Relaxed structures: Fm-3m Al(110) on Pnma Ca2Sn(001)

14 cells of Al(110) on 4 of Ca2Sn(001), with [3-3-2] along [1-10]; the film is strained by +1.7% and +0.1% in the plane and −0.4% along its normal. The learned potential PET-MAD placed the film on the substrate, for up to three pairs of terminations. DFT then relaxed up to 6 Å on each side of the interface, with the rest of the substrate held and the rest of the film rigid, and the same atoms of each slab alone.

The interface (Al126Ca80Sn40), relaxed in r2SCAN+rVV10:
246
Lattice="5.0405 7.9072 0 -15.1215 7.9072 0 0 0 50.4" pbc="T T F"
Ca -6.301 3.78 7.643
Ca -1.261 3.78 7.643
Ca -11.342 11.687 7.643
Ca -6.301 11.687 7.643
Sn -3.781 2.051 8.208
Sn 1.26 2.051 8.208
Sn -8.821 9.958 8.208
Sn -3.781 9.958 8.208
Ca -8.829 6.814 8.339
Ca -3.788 6.814 8.339
Ca 1.252 6.814 8.339
Ca -8.829 14.721 8.339
Ca -1.262 1.148 9.804
Ca -11.343 9.055 9.804
Ca -6.302 9.055 9.804
Ca -1.262 9.055 9.804
Sn -6.306 5.927 10.108
Sn -1.266 5.927 10.108
Sn 3.775 5.927 10.108
Sn -6.306 13.834 10.108
Ca -3.78 3.787 10.889
Ca 1.26 3.787 10.889
Ca -8.821 11.694 10.889
Ca -3.78 11.694 10.889
Ca -13.859 7.76 12.097
Ca -8.818 7.76 12.097
Ca -3.778 7.76 12.097
Ca 1.263 7.76 12.097
Sn -1.26 1.98 12.842
Sn -11.341 9.887 12.842
Sn -6.301 9.887 12.842
Sn -1.26 9.887 12.842
Ca -6.301 5.196 13.207
Ca -1.26 5.196 13.207
Ca -11.341 13.103 13.207
Ca -6.301 13.103 13.207
Ca -3.78 2.712 14.56
Ca 1.26 2.712 14.56
Ca -8.821 10.619 14.56
Ca -3.78 10.619 14.56
Sn -8.821 5.927 14.925
Sn -3.78 5.927 14.925
Sn 1.26 5.927 14.925
Sn -8.821 13.834 14.925
Ca -11.341 8.086 15.634
Ca -6.301 8.086 15.634
Ca -1.26 8.086 15.634
Ca 3.78 8.086 15.634
Ca -6.301 4.132 16.898
Ca -1.26 4.132 16.898
Ca -11.341 12.04 16.898
Ca -6.301 12.04 16.898
Sn -13.861 9.881 17.607
Sn -8.821 9.881 17.607
Sn -3.78 9.881 17.607
Sn 1.26 9.881 17.607
Ca -8.821 6.665 17.972
Ca -3.78 6.665 17.972
Ca 1.26 6.665 17.972
Ca -8.821 14.572 17.972
Ca -1.26 1.242 19.325
Ca -11.341 9.149 19.325
Ca -6.301 9.149 19.325
Ca -1.26 9.149 19.325
Sn -11.341 5.934 19.69
Sn -6.301 5.934 19.69
Sn -1.26 5.934 19.69
Sn 3.78 5.934 19.69
Ca -3.78 3.775 20.4
Ca 1.26 3.775 20.4
Ca -8.821 11.682 20.4
Ca -3.78 11.682 20.4
Ca -13.861 7.728 21.663
Ca -8.821 7.728 21.663
Ca -3.78 7.728 21.663
Ca 1.26 7.728 21.663
Sn -1.26 1.98 22.373
Sn -11.341 9.887 22.373
Sn -6.301 9.887 22.373
Sn -1.26 9.887 22.373
Ca -6.301 5.196 22.738
Ca -1.26 5.196 22.738
Ca -11.341 13.103 22.738
Ca -6.301 13.103 22.738
Ca -3.78 2.712 24.091
Ca 1.26 2.712 24.091
Ca -8.821 10.619 24.091
Ca -3.78 10.619 24.091
Sn -8.821 5.927 24.456
Sn -3.78 5.927 24.456
Sn 1.26 5.927 24.456
Sn -8.821 13.834 24.456
Ca -6.279 8.126 25.074
Ca -1.202 8.053 25.146
Ca -11.416 8.116 25.22
Ca 3.768 8.055 25.208
Ca -11.288 11.995 26.315
Ca -1.423 3.949 26.416
Ca -6.315 4.061 26.38
Ca -6.14 12.12 26.37
Sn -3.684 9.833 27.047
Sn 1.132 1.898 27.121
Sn 1.286 9.563 27.087
Sn -8.696 10.096 27.159
Ca -3.855 6.713 27.419
Ca -8.729 6.994 27.49
Ca 1.227 6.295 27.63
Ca -8.779 14.535 27.65
Ca -1.251 8.812 28.835
Ca -6.134 9.079 28.829
Ca 3.7 8.382 29.13
Sn -1.568 5.735 29.205
Sn -6.295 5.929 29.177
Sn -11.116 6.291 29.21
Ca -11.448 9.68 29.223
Sn -11.277 13.1 29.385
Ca -4.099 3.596 29.643
Ca -3.606 11.736 29.65
Ca 0.211 3.362 29.801
Ca -7.956 11.773 29.781
Al 2.223 6.51 31.481
Al -9.375 13.995 31.511
Al -1.869 7.148 31.616
Al -5.953 7.559 31.627
Al -9.957 8.08 31.592
Al -13.855 8.812 31.613
Al -2.595 1.575 31.694
Al -6.307 4.82 31.729
Al -1.56 9.977 31.674
Al -5.67 10.397 31.673
Al -5.417 13.234 31.718
Al 2.214 3.687 31.801
Al -2.129 4.383 31.807
Al -9.896 11.01 31.815
Al 0.077 5.419 32.893
Al 0.273 8.236 32.94
Al -3.768 8.765 32.925
Al -7.819 9.303 32.942
Al -0.373 2.647 33.013
Al -4.426 3.186 32.989
Al -4.074 5.98 32.969
Al -8.148 6.486 32.965
Al -12.131 7.026 32.993
Al 4.17 7.753 33.023
Al -3.463 11.597 32.966
Al -7.556 12.139 32.975
Al -11.693 9.693 33.157
Al -11.244 12.912 33.242
Al -2.642 1.498 34.423
Al -1.899 7.086 34.413
Al -5.943 7.643 34.42
Al -1.582 9.914 34.395
Al -5.614 10.443 34.402
Al 1.712 3.703 34.49
Al -2.263 4.296 34.494
Al -6.279 4.83 34.463
Al 2.019 6.606 34.458
Al -9.876 8.159 34.458
Al -13.87 8.781 34.457
Al -9.547 10.981 34.496
Al -5.25 13.264 34.464
Al -9.128 13.898 34.497
Al -0.493 2.586 35.838
Al -4.468 3.137 35.813
Al -0.129 5.419 35.809
Al -4.104 5.984 35.802
Al -8.078 6.5 35.82
Al -12.03 7.09 35.843
Al 0.209 8.253 35.817
Al -3.756 8.79 35.79
Al -7.721 9.331 35.821
Al -3.406 11.576 35.802
Al -7.362 12.14 35.835
Al 4.162 7.679 35.853
Al -11.677 9.894 35.892
Al -11.304 12.749 35.91
Al -2.671 1.443 37.244
Al 1.65 3.702 37.244
Al -2.311 4.267 37.244
Al -6.271 4.831 37.244
Al -10.231 5.396 37.244
Al 2.01 6.526 37.244
Al -1.951 7.091 37.244
Al -5.911 7.655 37.244
Al -9.871 8.22 37.244
Al -13.832 8.785 37.244
Al -1.59 9.915 37.244
Al -5.551 10.479 37.244
Al -9.511 11.044 37.244
Al -9.151 13.868 37.244
Al -0.512 2.57 38.673
Al -4.472 3.134 38.673
Al -0.152 5.394 38.673
Al -4.112 5.958 38.673
Al -8.073 6.523 38.673
Al -12.033 7.088 38.673
Al 4.169 7.653 38.673
Al 0.208 8.217 38.673
Al -3.752 8.782 38.673
Al -7.713 9.347 38.673
Al -11.673 9.912 38.673
Al -3.392 11.606 38.673
Al -7.353 12.171 38.673
Al -11.313 12.736 38.673
Al -2.671 1.439 40.034
Al 1.65 3.698 40.034
Al -2.311 4.263 40.034
Al -6.271 4.828 40.034
Al -10.231 5.392 40.034
Al 2.01 6.522 40.034
Al -1.95 7.087 40.034
Al -5.911 7.652 40.034
Al -9.871 8.216 40.034
Al -13.832 8.781 40.034
Al -1.59 9.911 40.034
Al -5.551 10.476 40.034
Al -9.511 11.04 40.034
Al -9.151 13.864 40.034
Al -0.511 2.562 41.501
Al -4.471 3.126 41.501
Al -0.151 5.386 41.501
Al -4.112 5.95 41.501
Al -8.072 6.515 41.501
Al -12.032 7.08 41.501
Al 4.169 7.645 41.501
Al 0.209 8.21 41.501
Al -3.751 8.774 41.501
Al -7.712 9.339 41.501
Al -11.672 9.904 41.501
Al -3.391 11.598 41.501
Al -7.352 12.163 41.501
Al -11.312 12.728 41.501
Al -2.671 1.43 42.797
Al 1.649 3.689 42.797
Al -2.311 4.254 42.797
Al -6.272 4.819 42.797
Al -10.232 5.383 42.797
Al 2.009 6.513 42.797
Al -1.951 7.078 42.797
Al -5.912 7.643 42.797
Al -9.872 8.207 42.797
Al -13.833 8.772 42.797
Al -1.591 9.902 42.797
Al -5.552 10.467 42.797
Al -9.512 11.031 42.797
Al -9.152 13.855 42.797

The strained slab of Fm-3m Al(110) alone (Al126), relaxed in r2SCAN+rVV10:
126
Lattice="5.0405 7.9072 0 -15.1215 7.9072 0 0 0 25.6" pbc="T T F"
Al -2.661 1.45 7.201
Al 1.659 3.709 7.2
Al -2.301 4.274 7.201
Al -6.261 4.839 7.2
Al -10.222 5.404 7.201
Al 2.019 6.533 7.201
Al -1.941 7.098 7.201
Al -5.902 7.662 7.2
Al -9.862 8.227 7.201
Al -13.822 8.792 7.201
Al -1.581 9.922 7.2
Al -5.542 10.486 7.201
Al -9.502 11.051 7.2
Al -9.142 13.876 7.2
Al -0.501 2.58 8.539
Al -4.461 3.145 8.539
Al -0.141 5.404 8.539
Al -4.101 5.969 8.539
Al -8.062 6.534 8.54
Al -12.022 7.098 8.539
Al 4.18 7.663 8.54
Al 0.219 8.228 8.54
Al -3.741 8.793 8.539
Al -7.702 9.357 8.539
Al -11.662 9.922 8.539
Al -3.381 11.617 8.539
Al -7.342 12.182 8.539
Al -11.302 12.746 8.539
Al -2.661 1.451 9.975
Al 1.659 3.71 9.974
Al -2.301 4.275 9.975
Al -6.262 4.839 9.975
Al -10.222 5.404 9.974
Al 2.019 6.534 9.975
Al -1.941 7.098 9.975
Al -5.902 7.663 9.975
Al -9.862 8.228 9.974
Al -13.822 8.793 9.975
Al -1.581 9.922 9.975
Al -5.542 10.487 9.974
Al -9.502 11.052 9.974
Al -9.142 13.876 9.974
Al -0.501 2.582 11.37
Al -4.461 3.147 11.37
Al -0.141 5.406 11.37
Al -4.101 5.97 11.37
Al -8.062 6.535 11.37
Al -12.022 7.1 11.37
Al 4.179 7.665 11.37
Al 0.219 8.23 11.37
Al -3.741 8.794 11.37
Al -7.702 9.359 11.37
Al -11.662 9.924 11.37
Al -3.381 11.619 11.37
Al -7.342 12.183 11.37
Al -11.302 12.748 11.37
Al -2.661 1.454 12.794
Al 1.66 3.713 12.794
Al -2.301 4.278 12.794
Al -6.261 4.843 12.794
Al -10.222 5.407 12.794
Al 2.02 6.537 12.794
Al -1.941 7.102 12.794
Al -5.901 7.667 12.794
Al -9.861 8.231 12.794
Al -13.822 8.796 12.794
Al -1.581 9.926 12.794
Al -5.541 10.491 12.794
Al -9.502 11.055 12.794
Al -9.142 13.879 12.794
Al -0.502 2.581 14.223
Al -4.462 3.146 14.223
Al -0.142 5.405 14.223
Al -4.103 5.97 14.223
Al -8.063 6.534 14.223
Al -12.023 7.099 14.223
Al 4.178 7.664 14.223
Al 0.218 8.229 14.223
Al -3.742 8.793 14.223
Al -7.703 9.358 14.223
Al -11.663 9.923 14.223
Al -3.382 11.617 14.223
Al -7.343 12.182 14.223
Al -11.303 12.747 14.223
Al -2.661 1.45 15.584
Al 1.66 3.709 15.584
Al -2.301 4.274 15.584
Al -6.261 4.839 15.584
Al -10.222 5.404 15.584
Al 2.02 6.533 15.584
Al -1.941 7.098 15.584
Al -5.901 7.663 15.584
Al -9.861 8.228 15.584
Al -13.822 8.792 15.584
Al -1.581 9.922 15.584
Al -5.541 10.487 15.584
Al -9.502 11.052 15.584
Al -9.141 13.876 15.584
Al -0.501 2.573 17.051
Al -4.462 3.138 17.051
Al -0.141 5.397 17.051
Al -4.102 5.962 17.051
Al -8.062 6.526 17.051
Al -12.022 7.091 17.051
Al 4.179 7.656 17.051
Al 0.219 8.221 17.051
Al -3.742 8.786 17.051
Al -7.702 9.35 17.051
Al -11.662 9.915 17.051
Al -3.382 11.61 17.051
Al -7.342 12.174 17.051
Al -11.302 12.739 17.051
Al -2.662 1.441 18.347
Al 1.659 3.7 18.347
Al -2.302 4.265 18.347
Al -6.262 4.83 18.347
Al -10.222 5.395 18.347
Al 2.019 6.524 18.347
Al -1.942 7.089 18.347
Al -5.902 7.654 18.347
Al -9.862 8.219 18.347
Al -13.823 8.784 18.347
Al -1.582 9.913 18.347
Al -5.542 10.478 18.347
Al -9.502 11.043 18.347
Al -9.142 13.867 18.347
